Relaxed surfaces of ScAlO3 (Pna21)

Miller indices refer to the conventional cell with roughly a = 5.0 Å, b = 8.7 Å, c = 9.4 Å. A slab's termination, or an adsorbate's site, needn't be the most stable one. Unless it was free, the lattice is the bulk crystal's, which may come from another functional.

A (010) slab (8 Al, 24 O and 8 Sc atoms), relaxed in RPBE with the first 20 atoms held:
40
Lattice="5.1799 0 0 0 9.7752 0 0 0 24.0247" pbc="T T F"
O 5.083 0.528 10.407
O 5.097 5.785 10.377
O 1.714 3.267 10.496
Al 1.643 6.856 10.532
O 3.328 7.899 10.537
Al 3.405 9.729 10.607
Sc 3.517 4.152 10.717
Sc 0.837 1.971 11.701
O 0.89 7.825 11.902
O 2.558 5.607 11.97
O 2.622 0.72 12.054
O 4.29 2.938 12.123
Sc 4.343 6.858 12.324
Sc 1.663 9.04 13.308
Al 1.774 4.842 13.417
Al 3.537 1.968 13.493
O 1.852 3.012 13.487
O 3.466 8.155 13.529
O 0.083 0.898 13.648
O 0.097 5.416 13.618
O 2.003 3.041 7.417
O 4.955 0.621 7.556
Sc 3.498 1.847 8.007
Sc 1.12 4.06 8.702
Al 0.685 9.676 8.844
O 4.404 3.372 9.021
O 0.48 7.853 8.969
O 2.41 0.393 9.171
O 2.619 5.873 9.206
Al 4.178 6.887 9.327
Al 1.002 1.999 14.698
O 2.561 0.985 14.818
O 2.769 5.281 14.854
O 0.776 8.26 15.004
O 4.7 2.965 15.056
Al 4.495 4.788 15.181
Sc 4.06 8.948 15.322
Sc 1.682 6.735 16.017
O 0.225 5.508 16.469
O 3.177 7.929 16.608

A (010) slab with C added as an adsorbate (8 Al, 1 C, 24 O and 8 Sc atoms), relaxed in RPBE with the first 23 atoms held:
41
Lattice="5.1799 0 0 0 9.7752 0 0 0 24.0247" pbc="T T F"
O 2.003 3.041 6.167
O 4.955 0.621 6.306
Sc 3.498 1.847 6.757
Sc 1.12 4.06 7.452
Al 0.685 9.676 7.594
O 0.48 7.853 7.719
O 4.404 3.372 7.771
O 2.41 0.393 7.921
O 2.619 5.873 7.956
Al 4.178 6.887 8.077
O 5.097 5.785 9.127
O 5.083 0.528 9.157
O 1.714 3.267 9.246
Al 1.643 6.856 9.282
O 3.328 7.899 9.287
Al 3.405 9.729 9.357
Sc 3.517 4.152 9.467
Sc 0.837 1.971 10.451
O 2.558 5.607 10.72
O 0.89 7.825 10.652
O 2.622 0.72 10.804
O 4.29 2.938 10.873
Sc 4.343 6.858 11.074
Sc 1.596 8.984 12.13
Al 3.562 1.954 12.197
Al 1.797 4.875 12.169
O 0.107 0.928 12.334
O 1.876 3.019 12.258
O 0.115 5.431 12.323
O 3.418 8.094 12.36
Al 0.768 2.19 13.501
O 2.874 0.743 13.633
O 4.405 3.027 13.631
O 2.748 5.367 13.587
O 0.81 8.167 13.815
Al 4.432 4.826 13.857
Sc 4.093 8.745 14.209
C 2.04 1.153 14.649
Sc 1.675 6.634 14.87
O 0.232 5.344 15.179
O 3.237 7.688 15.482

A (010) slab with C added as an adsorbate (8 Al, 1 C, 24 O and 8 Sc atoms, net moment 2 μB), relaxed in RPBE with the first 23 atoms held:
41
Lattice="5.1799 0 0 0 9.7752 0 0 0 24.0247" pbc="T T F"
O 2.003 3.041 6.167
O 4.955 0.621 6.306
Sc 3.498 1.847 6.757
Sc 1.12 4.06 7.452
Al 0.685 9.676 7.594
O 0.48 7.853 7.719
O 4.404 3.372 7.771
O 2.41 0.393 7.921
O 2.619 5.873 7.956
Al 4.178 6.887 8.077
O 5.097 5.785 9.127
O 5.083 0.528 9.157
O 1.714 3.267 9.246
Al 1.643 6.856 9.282
O 3.328 7.899 9.287
Al 3.405 9.729 9.357
Sc 3.517 4.152 9.467
Sc 0.837 1.971 10.451
O 2.558 5.607 10.72
O 0.89 7.825 10.652
O 2.622 0.72 10.804
O 4.29 2.938 10.873
Sc 4.343 6.858 11.074
Sc 1.604 8.986 12.131
Al 3.556 1.956 12.203
Al 1.795 4.878 12.169
O 0.092 0.93 12.323
O 1.868 3.019 12.254
O 0.112 5.427 12.321
O 3.422 8.093 12.348
Al 0.739 2.194 13.486
O 4.397 3.041 13.635
O 2.743 5.376 13.59
O 2.868 0.729 13.658
O 0.816 8.136 13.792
Al 4.43 4.839 13.856
Sc 4.115 8.746 14.179
C 2.021 1.271 14.6
Sc 1.684 6.644 14.875
O 0.213 5.38 15.181
O 3.219 7.757 15.481

A (010) slab with C added as an adsorbate (8 Al, 1 C, 24 O and 8 Sc atoms), relaxed in RPBE with the first 23 atoms held:
41
Lattice="5.1799 0 0 0 9.7752 0 0 0 24.0247" pbc="T T F"
O 2.003 3.041 6.167
O 4.955 0.621 6.306
Sc 3.498 1.847 6.757
Sc 1.12 4.06 7.452
Al 0.685 9.676 7.594
O 0.48 7.853 7.719
O 4.404 3.372 7.771
O 2.41 0.393 7.921
O 2.619 5.873 7.956
Al 4.178 6.887 8.077
O 5.097 5.785 9.127
O 5.083 0.528 9.157
O 1.714 3.267 9.246
Al 1.643 6.856 9.282
O 3.328 7.899 9.287
Al 3.405 9.729 9.357
Sc 3.517 4.152 9.467
Sc 0.837 1.971 10.451
O 2.558 5.607 10.72
O 0.89 7.825 10.652
O 2.622 0.72 10.804
O 4.29 2.938 10.873
Sc 4.343 6.858 11.074
Al 1.767 4.847 12.102
Al 3.57 1.866 12.242
O 1.865 3.043 12.171
Sc 1.582 9.068 12.19
O 0.11 5.42 12.35
O 3.416 8.108 12.365
O 0.079 0.843 12.462
O 2.551 0.874 13.526
O 2.77 5.39 13.493
Al 1.044 2.181 13.61
O 4.452 2.881 13.593
Al 4.353 4.613 13.657
O 0.775 8.124 13.879
Sc 4.094 8.968 14.035
Sc 1.878 6.693 14.868
O 0.307 4.943 15.085
C 1.383 4.166 15.202
O 3.307 7.82 15.393

A (010) slab with C added as an adsorbate (8 Al, 1 C, 24 O and 8 Sc atoms), relaxed in RPBE with the first 23 atoms held:
41
Lattice="5.1799 0 0 0 9.7752 0 0 0 24.0247" pbc="T T F"
O 2.003 3.041 6.167
O 4.955 0.621 6.306
Sc 3.498 1.847 6.757
Sc 1.12 4.06 7.452
Al 0.685 9.676 7.594
O 0.48 7.853 7.719
O 4.404 3.372 7.771
O 2.41 0.393 7.921
O 2.619 5.873 7.956
Al 4.178 6.887 8.077
O 5.097 5.785 9.127
O 5.083 0.528 9.157
O 1.714 3.267 9.246
Al 1.643 6.856 9.282
O 3.328 7.899 9.287
Al 3.405 9.729 9.357
Sc 3.517 4.152 9.467
Sc 0.837 1.971 10.451
O 2.558 5.607 10.72
O 0.89 7.825 10.652
O 2.622 0.72 10.804
O 4.29 2.938 10.873
Sc 4.343 6.858 11.074
Sc 1.617 8.994 12.15
Al 3.548 1.902 12.191
O 1.911 3.062 12.162
Al 1.808 4.897 12.188
O 0.023 0.878 12.364
O 0.123 5.444 12.355
O 3.41 8.11 12.351
Al 1.014 2.038 13.373
O 2.534 0.996 13.534
O 2.747 5.281 13.662
O 4.748 2.989 13.8
Al 4.481 4.795 13.897
O 0.776 8.304 13.874
Sc 4.103 9.047 14.077
Sc 1.643 6.708 14.899
O 0.086 5.597 15.215
C 3.255 8.178 15.833
O 2.542 7.59 16.656

A (010) slab (8 Al, 24 O and 8 Sc atoms), relaxed in RPBE with the first 23 atoms held:
40
Lattice="5.1799 0 0 0 9.7752 0 0 0 24.0247" pbc="T T F"
O 2.003 3.041 6.167
O 4.955 0.621 6.306
Sc 3.498 1.847 6.757
Sc 1.12 4.06 7.452
Al 0.685 9.676 7.594
O 0.48 7.853 7.719
O 4.404 3.372 7.771
O 2.41 0.393 7.921
O 2.619 5.873 7.956
Al 4.178 6.887 8.077
O 5.097 5.785 9.127
O 5.083 0.528 9.157
O 1.714 3.267 9.246
Al 1.643 6.856 9.282
O 3.328 7.899 9.287
Al 3.405 9.729 9.357
Sc 3.517 4.152 9.467
Sc 0.837 1.971 10.451
O 2.558 5.607 10.72
O 0.89 7.825 10.652
O 2.622 0.72 10.804
O 4.29 2.938 10.873
Sc 4.343 6.858 11.074
Sc 1.564 9.02 12.138
Al 3.57 1.917 12.226
O 1.923 3.058 12.182
Al 1.84 4.885 12.192
O 0.041 0.883 12.327
O 0.165 5.456 12.377
O 3.355 8.085 12.372
Al 1.016 2.019 13.369
O 2.529 0.981 13.553
O 2.815 5.291 13.634
O 4.719 2.955 13.763
O 0.702 8.27 13.82
Al 4.532 4.779 13.92
Sc 3.978 8.931 14.128
Sc 1.667 6.722 14.784
O 0.248 5.467 15.234
O 3.116 7.925 15.434
